Relaxed structures from a DFT study of a free-standing 1.71 nm thick (110) film of NiSi2 (Fm-3m); 9 atomic layers

They can include metastable forms, forms that only their symmetry keeps from distorting, and reference structures, such as a clean host or a free molecule. Many lattices were held, and may come from another functional.

A film (9 Ni and 18 Si atoms), relaxed in PBEsol:
27
Lattice="3.8064 0 0 0 5.3831 0 0 0 30.2" pbc="T T F"
Ni 0 0 7.533
Si 1.903 1.418 7.466
Si 1.903 3.965 7.466
Si 0 1.353 9.335
Si 0 4.03 9.335
Ni 1.903 2.692 9.491
Ni 0 0 11.272
Si 1.903 1.336 11.309
Si 1.903 4.047 11.309
Si 0 1.35 13.186
Ni 1.903 2.692 13.211
Si 0 4.033 13.186
Ni 0 0 15.1
Si 1.903 1.345 15.1
Si 1.903 4.038 15.1
Si 0 1.35 17.014
Ni 1.903 2.692 16.989
Si 0 4.033 17.014
Ni 0 0 18.928
Si 1.903 1.336 18.891
Si 1.903 4.047 18.891
Ni 1.903 2.692 20.709
Si 0 1.353 20.865
Si 0 4.03 20.865
Ni 0 0 22.667
Si 1.903 1.418 22.734
Si 1.903 3.965 22.734

A film (9 Ni and 18 Si atoms), relaxed in r2SCAN:
27
Lattice="3.8064 0 0 0 5.3831 0 0 0 30.2" pbc="T T F"
Ni 0 0 7.53
Si 1.903 1.432 7.472
Si 1.903 3.951 7.472
Si 0 1.351 9.332
Si 0 4.032 9.332
Ni 1.903 2.692 9.498
Ni 0 0 11.278
Si 1.903 1.338 11.308
Si 1.903 4.045 11.308
Si 0 1.349 13.184
Ni 1.903 2.692 13.215
Si 0 4.034 13.184
Ni 0 0 15.1
Si 1.903 1.348 15.1
Si 1.903 4.035 15.1
Si 0 1.349 17.016
Ni 1.903 2.692 16.985
Si 0 4.034 17.016
Ni 0 0 18.922
Si 1.903 1.338 18.892
Si 1.903 4.045 18.892
Ni 1.903 2.692 20.702
Si 0 1.351 20.868
Si 0 4.032 20.868
Ni 0 0 22.67
Si 1.903 1.432 22.728
Si 1.903 3.951 22.728
